Relaxed structures from a DFT study of these cases:
- H2 adsorbed on AlN(0001), with NH2 on three in four of the top Al atoms and NH3 on the rest, carrying the product of Mo(CO)6 → Mo(CO)5* + CO
- the reaction Mo(CO)5* + H2 → Mo(CO)5(H2) (which leaves the surface) on AlN(0001), with NH2 on three in four of the top Al atoms and NH3 on the rest, carrying the product of Mo(CO)6 → Mo(CO)5* + CO
- the reaction Mo(CO)5* + H2 → Mo(CO)4(H2)* + CO on AlN(0001), with NH2 on three in four of the top Al atoms and NH3 on the rest, carrying the product of Mo(CO)6 → Mo(CO)5* + CO

They can include metastable forms and reference structures, such as a clean host or a free molecule. Learned potentials proposed many of the starting structures, and made any amorphous part.

A slab (Al48C5H36MoN60O5), relaxed in r2SCAN+rVV10 with the first 57 atoms held:
155
Lattice="10.7517 0 0 -5.3759 9.3113 0 0 0 32.5" pbc="T T F"
H 1.787 0.009 6
H -0.886 1.552 6
H 1.786 3.095 6
H 7.163 3.113 6
H 4.49 4.656 6
H 1.787 6.216 6
H 7.163 6.199 6
H -0.885 7.759 6
H 1.787 9.303 6
N 7.169 0.002 7.022
N 4.48 1.552 7.023
N 9.854 1.552 7.022
N 1.793 3.106 7.022
N 7.169 3.103 7.022
N -0.896 4.656 7.023
N 4.478 4.656 7.022
N -3.583 6.209 7.023
N 1.793 6.206 7.022
N -0.897 7.76 7.023
N 4.48 7.759 7.023
N -3.583 9.31 7.023
Al 3.621 0.063 7.587
Al 0.896 1.552 7.617
Al 6.199 1.552 7.587
Al 3.62 3.04 7.587
Al -1.755 3.167 7.587
Al 0.823 4.656 7.587
Al 6.272 4.656 7.617
Al -1.755 6.144 7.587
Al 3.62 6.271 7.587
Al 0.896 7.76 7.617
Al 6.199 7.759 7.587
Al 3.621 9.248 7.587
N 3.584 0 9.482
N 8.96 0 9.482
N 0.896 1.552 9.482
N 6.272 1.552 9.482
N -1.792 3.104 9.482
N 3.584 3.104 9.482
N 0.896 4.656 9.482
N 6.272 4.656 9.482
N -1.792 6.208 9.482
N 3.584 6.208 9.482
N -4.48 7.759 9.482
N 0.896 7.759 9.482
Al 1.792 0 10.07
Al 7.168 0 10.07
Al -0.896 1.552 10.07
Al 4.48 1.552 10.07
Al 1.792 3.104 10.07
Al 7.168 3.104 10.07
Al -0.896 4.656 10.07
Al 4.48 4.656 10.07
Al -3.584 6.208 10.07
Al 1.792 6.208 10.07
Al -0.896 7.759 10.07
Al 4.48 7.759 10.07
N 1.791 0.005 11.946
N 7.168 3.108 11.95
N 4.483 4.652 11.949
N 1.794 6.213 11.949
N 7.16 6.206 11.949
N -0.89 7.76 11.948
N 1.788 9.31 11.95
N -0.891 1.549 11.953
N 4.48 1.553 11.96
N 1.786 3.102 11.95
N -0.896 4.655 11.953
N 4.48 7.758 11.96
Al -1.798 6.211 12.549
Al 8.953 0.001 12.565
Al 0.898 1.55 12.581
Al 6.28 1.556 12.567
Al 3.576 3.109 12.564
Al 8.959 3.098 12.564
Al 0.901 4.662 12.56
Al 6.27 4.653 12.582
Al 3.585 6.198 12.567
Al -4.474 7.766 12.564
Al 0.9 7.76 12.582
Al -1.795 9.306 12.557
N 6.276 1.562 14.45
N -1.783 3.096 14.447
N 3.565 3.102 14.447
N 0.898 4.674 14.439
N -1.804 6.21 14.42
N -4.469 7.779 14.45
N -1.795 9.304 14.44
N 3.571 9.305 14.447
N 0.903 1.545 14.462
N 6.269 4.653 14.46
N 3.595 6.191 14.45
N 0.9 7.759 14.46
Al 4.476 1.551 14.963
Al -0.899 4.664 14.973
Al 4.481 7.756 14.976
Al 1.811 0.013 15.087
Al 7.155 0.004 15.095
Al 9.857 1.538 15.069
Al 1.766 3.115 15.069
Al 7.18 3.111 15.096
Al 4.485 4.632 15.089
Al 1.804 6.217 15.086
Al 7.164 6.207 15.057
Al -0.894 7.746 15.055
N 7.011 0.045 16.935
N 9.892 1.359 16.903
N 4.47 1.481 16.893
N 1.556 3.112 16.895
N 7.303 3.199 16.935
N 4.522 4.431 16.925
N -0.94 4.746 16.901
N 7.051 6.237 16.911
N 1.923 6.326 16.928
N -0.876 7.628 16.902
N 4.492 7.688 16.913
N -3.624 9.292 17.023
H 0.818 0.414 17.127
H 5.27 0.893 17.177
H 4.589 2.437 17.248
H -1.835 4.353 17.22
H -0.873 5.749 17.174
H 5.308 7.123 17.212
H 3.6 7.266 17.214
H -3.804 8.298 17.178
H 3.61 1.069 17.264
H -0.159 4.196 17.268
H 6.998 5.28 17.252
H -0.073 8.133 17.267
H 4.57 8.632 17.296
H 9.058 1.045 17.378
H -0.407 2.08 17.449
H 1.737 2.275 17.433
H 7.97 2.633 17.437
H 3.683 4.136 17.403
H 2.517 5.672 17.417
H -2.892 6.609 17.395
H -1.666 8.043 17.381
H 7.182 0.889 17.461
H 6.468 3.32 17.493
H 1.812 3.903 17.467
H 5.029 5.049 17.543
H 1.1 6.49 17.492
H 1.906 8.551 17.485
Mo 2.048 0.169 19.517
C 2.658 2.1 19.605
C -1.362 8.954 19.643
C 0.105 0.774 19.746
O 3.024 3.177 19.781
C -3.913 7.522 19.778
O -0.261 8.713 19.862
O 9.802 1.125 20.032
O 6.52 6.469 20.094
C 2.125 0.231 21.473
O 2.168 0.268 22.622

A slab (Al48C5H38MoN60O5), relaxed in r2SCAN+rVV10 with the first 57 atoms held:
157
Lattice="10.7517 0 0 -5.3759 9.3113 0 0 0 32.5" pbc="T T F"
H 1.787 0.009 6
H -0.886 1.552 6
H 1.786 3.095 6
H 7.163 3.113 6
H 4.49 4.656 6
H 1.787 6.216 6
H 7.163 6.199 6
H -0.885 7.759 6
H 1.787 9.303 6
N 7.169 0.002 7.022
N 4.48 1.552 7.023
N 9.854 1.552 7.022
N 1.793 3.106 7.022
N 7.169 3.103 7.022
N -0.896 4.656 7.023
N 4.478 4.656 7.022
N -3.583 6.209 7.023
N 1.793 6.206 7.022
N -0.897 7.76 7.023
N 4.48 7.759 7.023
N -3.583 9.31 7.023
Al 3.621 0.063 7.587
Al 0.896 1.552 7.617
Al 6.199 1.552 7.587
Al 3.62 3.04 7.587
Al -1.755 3.167 7.587
Al 0.823 4.656 7.587
Al 6.272 4.656 7.617
Al -1.755 6.144 7.587
Al 3.62 6.271 7.587
Al 0.896 7.76 7.617
Al 6.199 7.759 7.587
Al 3.621 9.248 7.587
N 3.584 0 9.482
N 8.96 0 9.482
N 0.896 1.552 9.482
N 6.272 1.552 9.482
N -1.792 3.104 9.482
N 3.584 3.104 9.482
N 0.896 4.656 9.482
N 6.272 4.656 9.482
N -1.792 6.208 9.482
N 3.584 6.208 9.482
N -4.48 7.759 9.482
N 0.896 7.759 9.482
Al 1.792 0 10.07
Al 7.168 0 10.07
Al -0.896 1.552 10.07
Al 4.48 1.552 10.07
Al 1.792 3.104 10.07
Al 7.168 3.104 10.07
Al -0.896 4.656 10.07
Al 4.48 4.656 10.07
Al -3.584 6.208 10.07
Al 1.792 6.208 10.07
Al -0.896 7.759 10.07
Al 4.48 7.759 10.07
N 1.791 0.005 11.946
N 7.168 3.109 11.95
N 4.484 4.652 11.949
N 1.794 6.213 11.949
N 7.16 6.206 11.949
N -0.89 7.76 11.948
N 1.788 9.31 11.949
N -0.891 1.549 11.953
N 4.48 1.553 11.96
N 1.787 3.102 11.95
N -0.895 4.655 11.953
N 4.481 7.758 11.96
Al -1.798 6.21 12.55
Al 8.953 0.001 12.563
Al 0.898 1.551 12.582
Al 6.28 1.556 12.566
Al 3.576 3.109 12.565
Al 8.959 3.099 12.564
Al 0.901 4.662 12.562
Al 6.27 4.654 12.583
Al 3.585 6.198 12.567
Al -4.473 7.766 12.564
Al 0.9 7.759 12.581
Al -1.795 9.306 12.556
N 6.277 1.563 14.448
N -1.784 3.096 14.447
N 3.565 3.102 14.448
N 0.899 4.673 14.442
N -1.804 6.21 14.42
N 3.595 6.191 14.449
N -1.795 9.304 14.439
N 3.57 9.304 14.444
N 0.903 1.547 14.463
N 6.27 4.654 14.461
N -4.468 7.779 14.45
N 0.9 7.758 14.459
Al 4.477 1.55 14.962
Al -0.899 4.663 14.974
Al 4.481 7.757 14.973
Al 1.811 0.015 15.087
Al 7.155 0.003 15.092
Al 9.855 1.536 15.065
Al 1.767 3.115 15.076
Al 7.18 3.111 15.097
Al 4.486 4.633 15.089
Al 1.804 6.218 15.086
Al 7.165 6.208 15.06
Al -0.894 7.746 15.052
N 7.007 0.045 16.933
N 9.898 1.362 16.899
N 4.474 1.47 16.89
N 1.562 3.115 16.905
N 7.3 3.199 16.936
N 4.521 4.432 16.924
N -0.94 4.749 16.902
N 7.049 6.237 16.916
N 1.928 6.326 16.928
N -0.877 7.626 16.897
N 4.494 7.689 16.907
N -3.625 9.299 17.024
H 0.814 0.415 17.125
H 5.277 0.88 17.168
H -1.834 4.358 17.224
H -0.873 5.754 17.171
H 5.309 7.12 17.204
H 3.603 7.268 17.21
H -3.798 8.303 17.181
H 3.615 1.054 17.258
H 4.594 2.421 17.254
H -0.159 4.202 17.276
H 6.994 5.277 17.25
H -0.074 8.127 17.27
H 4.574 8.629 17.298
H 7.197 0.892 17.447
H 9.069 1.062 17.39
H -0.394 2.094 17.424
H 7.97 2.643 17.446
H 3.687 4.115 17.398
H 2.535 5.675 17.408
H -2.898 6.607 17.409
H -1.67 8.04 17.374
H 1.751 2.285 17.45
H 6.464 3.323 17.49
H 1.812 3.915 17.466
H 1.111 6.485 17.503
H 1.917 8.554 17.479
H 5.021 5.046 17.551
Mo 2.016 0.198 19.521
C 2.872 2.033 19.587
C 0.206 1.122 19.729
O 3.349 3.069 19.738
C -1.485 8.717 19.697
C -4.243 7.661 19.757
H 3.169 7.847 19.766
H 2.943 8.548 19.865
O -0.759 1.681 20.004
O 6.01 6.669 20.037
O -0.433 8.344 19.964
C 2.076 0.264 21.478
O 2.113 0.307 22.627

A slab (Al48C5H38MoN60O5), relaxed in r2SCAN+rVV10 with the first 57 atoms held:
157
Lattice="10.7517 0 0 -5.3759 9.3113 0 0 0 32.5" pbc="T T F"
H 1.787 0.009 6
H -0.886 1.552 6
H 1.786 3.095 6
H 7.163 3.113 6
H 4.49 4.656 6
H 1.787 6.216 6
H 7.163 6.199 6
H -0.885 7.759 6
H 1.787 9.303 6
N 7.169 0.002 7.022
N 4.48 1.552 7.023
N 9.854 1.552 7.022
N 1.793 3.106 7.022
N 7.169 3.103 7.022
N -0.896 4.656 7.023
N 4.478 4.656 7.022
N -3.583 6.209 7.023
N 1.793 6.206 7.022
N -0.897 7.76 7.023
N 4.48 7.759 7.023
N -3.583 9.31 7.023
Al 3.621 0.063 7.587
Al 0.896 1.552 7.617
Al 6.199 1.552 7.587
Al 3.62 3.04 7.587
Al -1.755 3.167 7.587
Al 0.823 4.656 7.587
Al 6.272 4.656 7.617
Al -1.755 6.144 7.587
Al 3.62 6.271 7.587
Al 0.896 7.76 7.617
Al 6.199 7.759 7.587
Al 3.621 9.248 7.587
N 3.584 0 9.482
N 8.96 0 9.482
N 0.896 1.552 9.482
N 6.272 1.552 9.482
N -1.792 3.104 9.482
N 3.584 3.104 9.482
N 0.896 4.656 9.482
N 6.272 4.656 9.482
N -1.792 6.208 9.482
N 3.584 6.208 9.482
N -4.48 7.759 9.482
N 0.896 7.759 9.482
Al 1.792 0 10.07
Al 7.168 0 10.07
Al -0.896 1.552 10.07
Al 4.48 1.552 10.07
Al 1.792 3.104 10.07
Al 7.168 3.104 10.07
Al -0.896 4.656 10.07
Al 4.48 4.656 10.07
Al -3.584 6.208 10.07
Al 1.792 6.208 10.07
Al -0.896 7.759 10.07
Al 4.48 7.759 10.07
N 1.792 0.005 11.946
N 7.169 3.108 11.95
N 4.483 4.652 11.949
N 1.794 6.214 11.949
N 7.16 6.206 11.949
N -0.889 7.76 11.948
N -0.891 1.548 11.953
N 4.48 1.553 11.96
N 1.786 3.101 11.95
N -0.896 4.654 11.953
N 4.48 7.758 11.96
N 1.789 9.31 11.95
Al -1.798 6.211 12.549
Al 8.953 0.002 12.567
Al 0.898 1.549 12.582
Al 6.28 1.555 12.567
Al 3.577 3.109 12.563
Al 8.96 3.098 12.565
Al 0.901 4.662 12.56
Al 6.27 4.653 12.581
Al 3.585 6.198 12.567
Al -4.474 7.766 12.563
Al 0.9 7.76 12.583
Al -1.795 9.305 12.557
N 6.277 1.562 14.45
N -1.783 3.096 14.447
N 3.565 3.102 14.445
N 0.898 4.675 14.438
N -1.804 6.211 14.42
N 3.595 6.191 14.45
N -4.469 7.778 14.449
N -1.794 9.303 14.441
N 3.572 9.306 14.449
N 0.903 1.544 14.463
N 6.269 4.651 14.459
N 0.9 7.759 14.462
Al 4.476 1.551 14.962
Al -0.899 4.664 14.971
Al 4.481 7.756 14.975
Al 1.812 0.011 15.087
Al 7.156 0.005 15.097
Al 9.859 1.539 15.075
Al 1.766 3.115 15.068
Al 7.18 3.111 15.096
Al 4.485 4.632 15.088
Al 1.804 6.217 15.086
Al 7.163 6.206 15.054
Al -0.894 7.746 15.058
N 7.012 0.043 16.936
N 9.891 1.359 16.912
N 4.47 1.483 16.891
N 1.558 3.11 16.891
N 7.302 3.2 16.935
N 4.52 4.43 16.925
N -0.944 4.745 16.896
N 7.05 6.239 16.907
N 1.922 6.324 16.929
N -0.878 7.629 16.906
N 4.49 7.69 16.912
N -3.621 9.284 17.023
H 0.826 0.413 17.132
H 5.272 0.895 17.173
H 4.591 2.439 17.247
H -1.84 4.353 17.214
H -0.876 5.747 17.174
H 5.306 7.128 17.215
H 3.598 7.268 17.214
H -3.81 8.29 17.174
H 3.612 1.071 17.265
H -0.167 4.195 17.27
H 6.995 5.283 17.254
H -0.073 8.132 17.27
H 4.565 8.636 17.291
H 9.055 1.037 17.378
H 1.732 2.272 17.429
H 7.966 2.63 17.438
H 3.678 4.132 17.397
H 2.517 5.668 17.415
H -2.883 6.605 17.38
H -1.667 8.051 17.382
H 7.181 0.882 17.47
H -0.413 2.074 17.47
H 6.466 3.323 17.491
H 1.804 3.901 17.468
H 5.021 5.052 17.544
H 1.097 6.483 17.493
H 1.9 8.545 17.483
Mo 2.069 0.131 19.518
C 2.551 2.098 19.623
C -1.307 9.08 19.622
C 0.061 0.505 19.734
O 2.886 3.183 19.813
H 0.059 3.792 19.833
C -3.653 7.433 19.783
O -0.189 8.911 19.819
O 9.714 0.691 20.007
H -0.673 3.808 19.962
O 6.947 6.345 20.108
C 2.142 0.196 21.474
O 2.183 0.238 22.623

A slab (Al48C5H36MoN60O5), relaxed in r2SCAN+rVV10 with the first 57 atoms held:
155
Lattice="10.7517 0 0 -5.3759 9.3113 0 0 0 32.5" pbc="T T F"
H 1.787 0.009 6
H -0.886 1.552 6
H 1.786 3.095 6
H 7.163 3.113 6
H 4.49 4.656 6
H 1.787 6.216 6
H 7.163 6.199 6
H -0.885 7.759 6
H 1.787 9.303 6
N 7.169 0.002 7.022
N 4.48 1.552 7.023
N 9.854 1.552 7.022
N 1.793 3.106 7.022
N 7.169 3.103 7.022
N -0.896 4.656 7.023
N 4.478 4.656 7.022
N -3.583 6.209 7.023
N 1.793 6.206 7.022
N -0.897 7.76 7.023
N 4.48 7.759 7.023
N -3.583 9.31 7.023
Al 3.621 0.063 7.587
Al 0.896 1.552 7.617
Al 6.199 1.552 7.587
Al 3.62 3.04 7.587
Al -1.755 3.167 7.587
Al 0.823 4.656 7.587
Al 6.272 4.656 7.617
Al -1.755 6.144 7.587
Al 3.62 6.271 7.587
Al 0.896 7.76 7.617
Al 6.199 7.759 7.587
Al 3.621 9.248 7.587
N 3.584 0 9.482
N 8.96 0 9.482
N 0.896 1.552 9.482
N 6.272 1.552 9.482
N -1.792 3.104 9.482
N 3.584 3.104 9.482
N 0.896 4.656 9.482
N 6.272 4.656 9.482
N -1.792 6.208 9.482
N 3.584 6.208 9.482
N -4.48 7.759 9.482
N 0.896 7.759 9.482
Al 1.792 0 10.07
Al 7.168 0 10.07
Al -0.896 1.552 10.07
Al 4.48 1.552 10.07
Al 1.792 3.104 10.07
Al 7.168 3.104 10.07
Al -0.896 4.656 10.07
Al 4.48 4.656 10.07
Al -3.584 6.208 10.07
Al 1.792 6.208 10.07
Al -0.896 7.759 10.07
Al 4.48 7.759 10.07
N 1.791 0.005 11.946
N 7.168 3.109 11.95
N 4.483 4.652 11.949
N 1.794 6.213 11.949
N 7.16 6.206 11.949
N -0.89 7.76 11.948
N 1.788 9.31 11.95
N -0.891 1.549 11.953
N 4.48 1.553 11.96
N 1.787 3.102 11.95
N -0.896 4.655 11.953
N 4.481 7.758 11.96
Al -1.798 6.211 12.55
Al 8.953 0.001 12.564
Al 0.898 1.55 12.581
Al 6.28 1.556 12.567
Al 3.577 3.109 12.564
Al 8.959 3.098 12.564
Al 0.901 4.662 12.561
Al 6.27 4.653 12.583
Al 3.585 6.198 12.567
Al -4.474 7.766 12.564
Al 0.9 7.76 12.582
Al -1.795 9.306 12.557
N 6.277 1.563 14.449
N -1.784 3.096 14.446
N 3.565 3.102 14.447
N 0.898 4.674 14.44
N -1.804 6.21 14.42
N -1.795 9.304 14.44
N 3.571 9.304 14.446
N 0.903 1.546 14.462
N 6.27 4.653 14.461
N 3.595 6.191 14.45
N -4.469 7.779 14.45
N 0.9 7.759 14.46
Al 4.477 1.55 14.963
Al -0.899 4.663 14.973
Al 4.481 7.756 14.976
Al 1.811 0.014 15.087
Al 7.155 0.004 15.095
Al 9.857 1.537 15.067
Al 1.766 3.115 15.071
Al 7.18 3.111 15.097
Al 4.485 4.632 15.089
Al 1.804 6.218 15.086
Al 7.164 6.207 15.059
Al -0.894 7.746 15.054
N 7.011 0.042 16.935
N 9.895 1.36 16.901
N 4.472 1.476 16.892
N 1.558 3.114 16.898
N 7.302 3.199 16.936
N 4.523 4.432 16.924
N -0.94 4.744 16.901
N 7.052 6.238 16.913
N 1.925 6.326 16.928
N -0.876 7.626 16.9
N 4.495 7.689 16.913
N -3.624 9.296 17.023
H 0.817 0.414 17.126
H 5.273 0.888 17.174
H -1.835 4.352 17.22
H -0.873 5.748 17.174
H 5.311 7.125 17.211
H 3.604 7.267 17.216
H -3.8 8.3 17.18
H 3.613 1.063 17.264
H 4.591 2.431 17.251
H -0.159 4.195 17.269
H 6.998 5.28 17.254
H -0.073 8.128 17.269
H 4.573 8.634 17.295
H 9.061 1.052 17.38
H -0.403 2.085 17.44
H 1.742 2.28 17.439
H 7.967 2.635 17.442
H 3.688 4.13 17.405
H 2.526 5.673 17.412
H -2.89 6.608 17.398
H -1.667 8.043 17.379
H 7.189 0.884 17.463
H 6.465 3.323 17.49
H 1.814 3.908 17.464
H 5.03 5.048 17.545
H 1.103 6.482 17.496
H 1.908 8.544 17.478
Mo 2.037 0.183 19.518
C 2.729 2.086 19.596
C 0.128 0.889 19.741
C -1.398 8.884 19.657
O 3.138 3.149 19.763
C -4.011 7.564 19.778
O -0.31 8.599 19.887
O 9.85 1.309 20.026
O 6.375 6.525 20.088
C 2.109 0.25 21.475
O 2.149 0.288 22.624

A slab (Al48C4H38MoN60O4), relaxed in r2SCAN+rVV10 with the first 57 atoms held:
155
Lattice="10.7517 0 0 -5.3759 9.3113 0 0 0 32.5" pbc="T T F"
H 1.787 0.009 6
H -0.886 1.552 6
H 1.786 3.095 6
H 7.163 3.113 6
H 4.49 4.656 6
H 1.787 6.216 6
H 7.163 6.199 6
H -0.885 7.759 6
H 1.787 9.303 6
N 7.169 0.002 7.022
N 4.48 1.552 7.023
N 9.854 1.552 7.022
N 1.793 3.106 7.022
N 7.169 3.103 7.022
N -0.896 4.656 7.023
N 4.478 4.656 7.022
N -3.583 6.209 7.023
N 1.793 6.206 7.022
N -0.897 7.76 7.023
N 4.48 7.759 7.023
N -3.583 9.31 7.023
Al 3.621 0.063 7.587
Al 0.896 1.552 7.617
Al 6.199 1.552 7.587
Al 3.62 3.04 7.587
Al -1.755 3.167 7.587
Al 0.823 4.656 7.587
Al 6.272 4.656 7.617
Al -1.755 6.144 7.587
Al 3.62 6.271 7.587
Al 0.896 7.76 7.617
Al 6.199 7.759 7.587
Al 3.621 9.248 7.587
N 3.584 0 9.482
N 8.96 0 9.482
N 0.896 1.552 9.482
N 6.272 1.552 9.482
N -1.792 3.104 9.482
N 3.584 3.104 9.482
N 0.896 4.656 9.482
N 6.272 4.656 9.482
N -1.792 6.208 9.482
N 3.584 6.208 9.482
N -4.48 7.759 9.482
N 0.896 7.759 9.482
Al 1.792 0 10.07
Al 7.168 0 10.07
Al -0.896 1.552 10.07
Al 4.48 1.552 10.07
Al 1.792 3.104 10.07
Al 7.168 3.104 10.07
Al -0.896 4.656 10.07
Al 4.48 4.656 10.07
Al -3.584 6.208 10.07
Al 1.792 6.208 10.07
Al -0.896 7.759 10.07
Al 4.48 7.759 10.07
N 1.792 0.005 11.947
N 4.483 4.652 11.948
N 1.794 6.214 11.948
N 7.16 6.206 11.949
N -0.89 7.759 11.949
N 1.789 9.309 11.95
N -0.891 1.549 11.953
N 4.48 1.552 11.96
N 1.786 3.101 11.951
N 7.169 3.109 11.95
N -0.896 4.655 11.954
N 4.48 7.758 11.96
Al 8.954 0.002 12.565
Al 0.898 1.549 12.582
Al 6.281 1.555 12.565
Al 3.576 3.109 12.562
Al 8.96 3.098 12.567
Al 0.9 4.663 12.56
Al 6.27 4.653 12.581
Al -1.797 6.211 12.552
Al 3.584 6.198 12.565
Al -4.473 7.766 12.563
Al 0.899 7.76 12.583
Al -1.795 9.305 12.558
N 6.278 1.563 14.447
N 3.564 3.103 14.443
N 0.897 4.675 14.439
N -1.804 6.212 14.424
N 3.594 6.191 14.448
N -4.469 7.779 14.448
N -1.794 9.303 14.442
N 3.574 9.307 14.446
N 0.903 1.543 14.465
N -1.781 3.095 14.451
N 6.268 4.652 14.458
N 0.9 7.759 14.462
Al 4.477 1.552 14.957
Al -0.899 4.665 14.976
Al 4.48 7.755 14.97
Al 1.813 0.01 15.089
Al 7.158 0.006 15.092
Al 9.86 1.537 15.077
Al 1.766 3.116 15.066
Al 7.179 3.112 15.094
Al 4.483 4.632 15.086
Al 1.804 6.218 15.085
Al 7.161 6.206 15.054
Al -0.893 7.747 15.064
N 7.034 0.047 16.928
N 9.888 1.352 16.921
N 4.472 1.493 16.881
N 1.552 3.112 16.89
N 7.298 3.206 16.933
N 4.521 4.435 16.924
N -0.94 4.749 16.904
N 7.045 6.24 16.908
N 1.926 6.326 16.928
N -0.866 7.63 16.912
N 4.485 7.698 16.906
N -3.622 9.285 17.028
H 0.826 0.418 17.135
H 5.266 0.905 17.173
H 4.595 2.45 17.235
H -1.836 4.359 17.225
H -0.87 5.753 17.178
H 5.301 7.139 17.215
H 3.591 7.278 17.204
H -3.813 8.291 17.18
H 3.617 1.085 17.266
H -0.159 4.199 17.272
H 7.005 5.284 17.256
H -0.058 8.132 17.273
H 4.555 8.652 17.269
H 9.022 1.058 17.353
H 1.751 2.278 17.426
H 7.954 2.63 17.438
H 3.683 4.147 17.408
H 2.521 5.671 17.414
H -2.89 6.616 17.375
H -1.646 8.04 17.414
H 7.137 0.885 17.478
H -0.432 2.09 17.462
H 6.46 3.332 17.484
H 1.807 3.904 17.461
H 5.032 5.061 17.531
H 1.1 6.484 17.491
H 1.89 8.549 17.487
H 0.261 0.645 19.363
Mo 2.187 0.127 19.489
C 2.49 2.121 19.632
H -5.156 9.19 19.569
C -1.243 9.294 19.599
O -0.094 9.229 19.718
C -3.232 7.412 19.772
O 2.762 3.22 19.853
O -3.161 6.313 20.096
C 2.179 0.205 21.439
O 2.181 0.255 22.59

A slab (Al48C4H38MoN60O4), relaxed in r2SCAN+rVV10 with the first 57 atoms held:
155
Lattice="10.7517 0 0 -5.3759 9.3113 0 0 0 32.5" pbc="T T F"
H 1.787 0.009 6
H -0.886 1.552 6
H 1.786 3.095 6
H 7.163 3.113 6
H 4.49 4.656 6
H 1.787 6.216 6
H 7.163 6.199 6
H -0.885 7.759 6
H 1.787 9.303 6
N 7.169 0.002 7.022
N 4.48 1.552 7.023
N 9.854 1.552 7.022
N 1.793 3.106 7.022
N 7.169 3.103 7.022
N -0.896 4.656 7.023
N 4.478 4.656 7.022
N -3.583 6.209 7.023
N 1.793 6.206 7.022
N -0.897 7.76 7.023
N 4.48 7.759 7.023
N -3.583 9.31 7.023
Al 3.621 0.063 7.587
Al 0.896 1.552 7.617
Al 6.199 1.552 7.587
Al 3.62 3.04 7.587
Al -1.755 3.167 7.587
Al 0.823 4.656 7.587
Al 6.272 4.656 7.617
Al -1.755 6.144 7.587
Al 3.62 6.271 7.587
Al 0.896 7.76 7.617
Al 6.199 7.759 7.587
Al 3.621 9.248 7.587
N 3.584 0 9.482
N 8.96 0 9.482
N 0.896 1.552 9.482
N 6.272 1.552 9.482
N -1.792 3.104 9.482
N 3.584 3.104 9.482
N 0.896 4.656 9.482
N 6.272 4.656 9.482
N -1.792 6.208 9.482
N 3.584 6.208 9.482
N -4.48 7.759 9.482
N 0.896 7.759 9.482
Al 1.792 0 10.07
Al 7.168 0 10.07
Al -0.896 1.552 10.07
Al 4.48 1.552 10.07
Al 1.792 3.104 10.07
Al 7.168 3.104 10.07
Al -0.896 4.656 10.07
Al 4.48 4.656 10.07
Al -3.584 6.208 10.07
Al 1.792 6.208 10.07
Al -0.896 7.759 10.07
Al 4.48 7.759 10.07
N 1.791 0.005 11.947
N 1.786 3.101 11.95
N 4.484 4.652 11.949
N 1.794 6.213 11.948
N 7.16 6.206 11.949
N -0.89 7.76 11.949
N 1.788 9.31 11.949
N -0.891 1.549 11.953
N 4.48 1.552 11.96
N 7.168 3.109 11.95
N -0.896 4.655 11.953
N 4.481 7.758 11.96
Al 8.953 0.001 12.564
Al 0.898 1.55 12.582
Al 6.28 1.556 12.566
Al 3.576 3.109 12.563
Al 8.959 3.099 12.564
Al 0.901 4.662 12.56
Al 6.27 4.654 12.583
Al -1.798 6.211 12.551
Al 3.585 6.198 12.565
Al -4.473 7.765 12.566
Al 0.899 7.76 12.582
Al -1.796 9.306 12.558
N 6.277 1.563 14.449
N -1.783 3.096 14.447
N 3.565 3.102 14.445
N 0.899 4.674 14.439
N -1.804 6.21 14.423
N 3.595 6.191 14.448
N -1.796 9.304 14.442
N 3.571 9.304 14.444
N 0.903 1.545 14.462
N 6.27 4.654 14.461
N -4.468 7.778 14.453
N 0.9 7.759 14.46
Al 4.476 1.551 14.962
Al -0.898 4.663 14.973
Al 4.48 7.755 14.973
Al 1.81 0.014 15.091
Al 7.156 0.004 15.094
Al 9.856 1.536 15.066
Al 1.767 3.115 15.072
Al 7.18 3.112 15.096
Al 4.483 4.632 15.087
Al 1.804 6.218 15.083
Al 7.164 6.207 15.062
Al -0.894 7.747 15.056
N 7.018 0.044 16.934
N 9.896 1.356 16.9
N 4.479 1.489 16.889
N 1.56 3.115 16.897
N 7.309 3.201 16.936
N 4.537 4.445 16.92
N -0.922 4.739 16.902
N 7.067 6.232 16.925
N 1.93 6.329 16.926
N -0.877 7.631 16.903
N 4.489 7.69 16.911
N -3.628 9.288 17.028
H 0.81 0.402 17.128
H 5.277 0.898 17.174
H 4.606 2.444 17.242
H -1.81 4.34 17.231
H 7.043 5.263 17.241
H -0.858 5.74 17.18
H 5.302 7.126 17.215
H 3.595 7.266 17.206
H -3.798 8.29 17.177
H 3.622 1.089 17.278
H -0.132 4.191 17.257
H -0.066 8.125 17.268
H 4.562 8.637 17.287
H 9.06 1.055 17.381
H -0.397 2.079 17.437
H 1.743 2.279 17.437
H 7.978 2.634 17.434
H 3.729 4.149 17.449
H 2.524 5.665 17.404
H -2.849 6.597 17.371
H -1.658 8.068 17.379
H 7.184 0.886 17.464
H 6.472 3.311 17.493
H 1.849 3.898 17.463
H 5.085 5.052 17.513
H 1.108 6.483 17.494
H 1.907 8.548 17.482
H -3.668 7.625 19.406
Mo 2.082 0.276 19.486
C 2.806 2.084 19.575
H -4.386 7.93 19.557
C -1.366 8.963 19.636
C 0.241 1.113 19.741
O 3.243 3.155 19.67
O -0.268 8.717 19.871
O -0.732 1.651 20.034
C 2.146 0.259 21.439
O 2.192 0.257 22.59
